Relaxed structures: Pm-3m BaZrO3(100) on Fm-3m MgO(100)

1 cell of BaZrO3(100) on 2 of MgO(100), with [001] along [001]; the film is strained by −0.2% and −0.2% in the plane and +0.3% along its normal. The learned potential PET-MAD placed the film on the substrate, for up to three pairs of terminations. DFT then relaxed up to 6 Å on each side of the interface, with the rest of the substrate held and the rest of the film rigid, and the same atoms of each slab alone.

The interface (5 Ba, 18 Mg, 33 O and 5 Zr atoms), relaxed in r2SCAN+rVV10:
61
Lattice="2.9591 2.9591 0 -2.9591 2.9591 0 0 0 51.2" pbc="T T F"
O 1.477 1.479 6.653
Mg -0.003 2.959 6.669
Mg 2.956 2.959 6.669
O 1.477 4.438 6.653
Mg 1.477 1.479 8.757
O -0.003 2.958 8.776
O 2.956 2.959 8.776
Mg 1.477 4.439 8.757
O 1.478 1.479 10.869
Mg -0.002 2.959 10.852
Mg 2.957 2.959 10.852
O 1.478 4.438 10.869
O 0 0 12.952
Mg -1.48 1.48 12.952
Mg 1.48 1.48 12.952
O 0 2.959 12.952
Mg 0 0 15.044
O -1.48 1.48 15.044
O 1.48 1.48 15.044
Mg 0 2.959 15.044
O 0 0 17.136
Mg -1.48 1.48 17.136
Mg 1.48 1.48 17.136
O 0 2.959 17.136
Mg 0 0 19.235
O -1.479 1.48 19.236
O 1.48 1.48 19.232
Mg 0 2.959 19.236
O 0.001 0 21.339
Mg -1.479 1.48 21.318
Mg 1.48 1.48 21.342
O 0 2.959 21.339
O -1.479 4.439 23.348
Mg -2.958 2.959 23.466
Mg 0.001 2.959 23.466
O -1.479 1.48 23.557
Zr -1.478 1.48 25.742
O -2.958 2.959 25.677
O 0.001 2.959 25.676
Ba -1.478 4.439 27.718
O -1.479 1.479 27.785
Zr -1.478 1.479 29.892
O -2.958 2.958 29.882
O 0.001 2.959 29.881
O -1.478 1.48 31.981
Ba -1.478 4.439 31.981
Zr -1.478 1.48 34.085
O -2.958 2.959 34.085
O 0.001 2.959 34.085
O -1.478 1.48 36.19
Ba -1.478 4.439 36.19
Zr -1.478 1.48 38.294
O -2.958 2.959 38.294
O 0.001 2.959 38.294
O -1.478 1.477 40.384
Ba -1.475 4.44 40.362
Zr -1.476 1.48 42.538
O 0.001 2.957 42.512
O -0.002 5.914 42.511
Ba -1.47 4.446 44.436
O 1.476 4.429 44.582

The strained slab of Pm-3m BaZrO3(100) alone (5 Ba, 15 O and 5 Zr atoms), relaxed in r2SCAN+rVV10:
25
Lattice="2.9591 2.9591 0 -2.9591 2.9591 0 0 0 32" pbc="T T F"
Zr -1.476 1.479 6.622
O -2.953 2.956 6.595
O 0.007 2.955 6.591
Ba -1.474 4.441 8.536
O -1.473 1.477 8.608
Zr -1.477 1.479 10.73
O 0.005 2.956 10.72
O 0.002 5.915 10.722
O -1.475 1.48 12.807
Ba -1.475 4.439 12.807
Zr -1.475 1.48 14.912
O -2.955 2.959 14.912
O 0.004 2.959 14.912
O -1.475 1.48 17.016
Ba -1.475 4.439 17.016
Zr -1.475 1.48 19.12
O -2.955 2.959 19.12
O 0.004 2.959 19.12
O -1.475 1.477 21.211
Ba -1.472 4.441 21.188
O 0.004 2.957 23.339
O 0 5.914 23.337
Zr -1.474 1.48 23.365
Ba -1.467 4.446 25.262
O 1.478 4.429 25.409

The interface (5 Ba, 18 Mg, 33 O and 5 Zr atoms), relaxed in r2SCAN+rVV10:
61
Lattice="2.9591 2.9591 0 -2.9591 2.9591 0 0 0 51.2" pbc="T T F"
O 1.477 1.479 6.526
Mg -0.003 2.959 6.542
Mg 2.956 2.959 6.542
O 1.477 4.438 6.526
Mg 1.477 1.479 8.63
O -0.003 2.958 8.648
O 2.956 2.959 8.648
Mg 1.477 4.439 8.63
O 1.478 1.479 10.742
Mg -0.002 2.959 10.724
Mg 2.957 2.959 10.724
O 1.478 4.438 10.742
O 0 0 12.824
Mg -1.48 1.48 12.824
Mg 1.48 1.48 12.824
O 0 2.959 12.824
Mg 0 0 14.917
O -1.48 1.48 14.917
O 1.48 1.48 14.917
Mg 0 2.959 14.917
O 0 0 17.009
Mg -1.48 1.48 17.009
Mg 1.48 1.48 17.009
O 0 2.959 17.009
Mg 0 0 19.094
O -1.479 1.48 19.111
O 1.48 1.479 19.111
Mg 0 2.959 19.119
O 0 0 21.186
Mg -1.479 1.48 21.221
O 0.001 2.959 21.215
Mg -1.479 4.438 21.221
Mg 2.958 2.959 23.124
O -1.479 1.481 23.424
O -1.478 4.437 23.424
Mg 0.004 2.958 23.722
O 0.01 2.955 25.875
Ba -2.924 2.948 26.055
Zr 0.025 2.951 27.935
O -1.456 1.471 27.973
O -1.457 4.431 27.974
Ba -2.937 2.953 30.101
O 0.022 2.951 30.073
O -1.457 1.472 32.167
Zr 0.023 2.952 32.167
O -1.457 4.431 32.167
Ba -2.937 2.952 34.271
O 0.023 2.952 34.271
O -1.457 1.472 36.376
Zr 0.023 2.952 36.376
O -1.457 4.431 36.376
Ba -2.937 2.952 38.48
O 0.023 2.952 38.48
O -1.455 1.47 40.567
Zr 0.02 2.95 40.558
O -1.457 4.43 40.565
O 0.026 2.95 42.68
Ba -2.938 2.952 42.752
O -1.453 1.469 44.696
Zr 0.019 2.949 44.666
O -1.454 4.43 44.692

The strained slab of Pm-3m BaZrO3(100) alone (5 Ba, 15 O and 5 Zr atoms), relaxed in r2SCAN+rVV10:
25
Lattice="2.9591 2.9591 0 -2.9591 2.9591 0 0 0 32" pbc="T T F"
O 0.02 2.933 6.593
Ba -2.929 2.971 6.737
Zr 0.026 2.955 8.637
O -1.455 1.47 8.667
O -1.457 4.428 8.666
O 0.024 2.947 10.785
Ba -2.933 2.956 10.813
O -1.455 1.472 12.878
Zr 0.025 2.951 12.878
O -1.455 4.431 12.878
Ba -2.934 2.951 14.983
O 0.025 2.951 14.983
O -1.455 1.472 17.087
Zr 0.025 2.951 17.087
O -1.455 4.431 17.087
Ba -2.934 2.951 19.191
O 0.025 2.951 19.191
O -1.453 1.469 21.278
Zr 0.022 2.95 21.269
O -1.455 4.429 21.276
O 0.028 2.95 23.391
Ba -2.936 2.951 23.464
O -1.451 1.468 25.407
Zr 0.021 2.949 25.377
O -1.452 4.429 25.404
